Relaxed structures: Fm-3m Al(111) on Cmcm NbB(111)

12 cells of Al(111) on 4 of NbB(111), with [10-1] along [11-2]; the film is strained by +1.2% and −1.0% in the plane and +0.1% along its normal. The learned potential PET-MAD placed the film on the substrate, for up to three pairs of terminations. DFT then relaxed up to 6 Å on each side of the interface, with the rest of the substrate held and the rest of the film rigid, and the same atoms of each slab alone.

The strained slab of Fm-3m Al(111) alone (Al72), relaxed in r2SCAN+rVV10:
72
Lattice="3.3795 4.5091 0 -11.5062 9.0182 0 0 0 25.6" pbc="T T F"
Al 1.129 2.248 6.996
Al -1.634 2.624 6.996
Al 2.818 4.503 6.996
Al 0.056 4.879 6.996
Al -2.707 5.254 6.996
Al -5.469 5.63 6.996
Al -1.017 7.509 6.996
Al -3.779 7.885 6.996
Al -6.542 8.26 6.996
Al -9.305 8.636 6.996
Al -4.852 10.515 6.996
Al -7.615 10.891 6.996
Al -0.372 1.618 9.334
Al 1.317 3.872 9.334
Al -1.445 4.248 9.334
Al -4.208 4.624 9.334
Al 0.244 6.503 9.334
Al -2.518 6.878 9.334
Al -5.281 7.254 9.334
Al -8.043 7.63 9.334
Al -3.591 9.509 9.334
Al -6.354 9.884 9.334
Al -9.116 10.26 9.334
Al -7.426 12.515 9.334
Al -0.175 3.227 11.65
Al -2.938 3.603 11.65
Al 1.515 5.482 11.65
Al -1.248 5.858 11.65
Al -4.011 6.233 11.65
Al -6.773 6.609 11.65
Al -2.321 8.488 11.65
Al -5.083 8.864 11.65
Al -7.846 9.239 11.65
Al -10.609 9.615 11.65
Al -6.156 11.494 11.65
Al -8.919 11.87 11.65
Al 1.103 2.225 13.949
Al -1.659 2.601 13.949
Al 2.793 4.48 13.949
Al 0.03 4.856 13.949
Al -2.732 5.231 13.949
Al -5.495 5.607 13.949
Al -1.042 7.486 13.949
Al -3.805 7.862 13.949
Al -6.568 8.238 13.949
Al -9.33 8.613 13.949
Al -4.878 10.492 13.949
Al -7.64 10.868 13.949
Al -0.393 1.589 16.244
Al 1.297 3.843 16.244
Al -1.466 4.219 16.244
Al -4.229 4.595 16.244
Al 0.224 6.473 16.244
Al -2.539 6.849 16.244
Al -5.301 7.225 16.244
Al -8.064 7.601 16.244
Al -3.612 9.479 16.244
Al -6.374 9.855 16.244
Al -9.137 10.231 16.244
Al -7.447 12.486 16.244
Al -0.194 3.207 18.562
Al -2.956 3.583 18.562
Al 1.496 5.462 18.562
Al -1.267 5.837 18.562
Al -4.029 6.213 18.562
Al -6.792 6.589 18.562
Al -2.339 8.468 18.562
Al -5.102 8.844 18.562
Al -7.865 9.219 18.562
Al -10.627 9.595 18.562
Al -6.175 11.474 18.562
Al -8.937 11.85 18.562
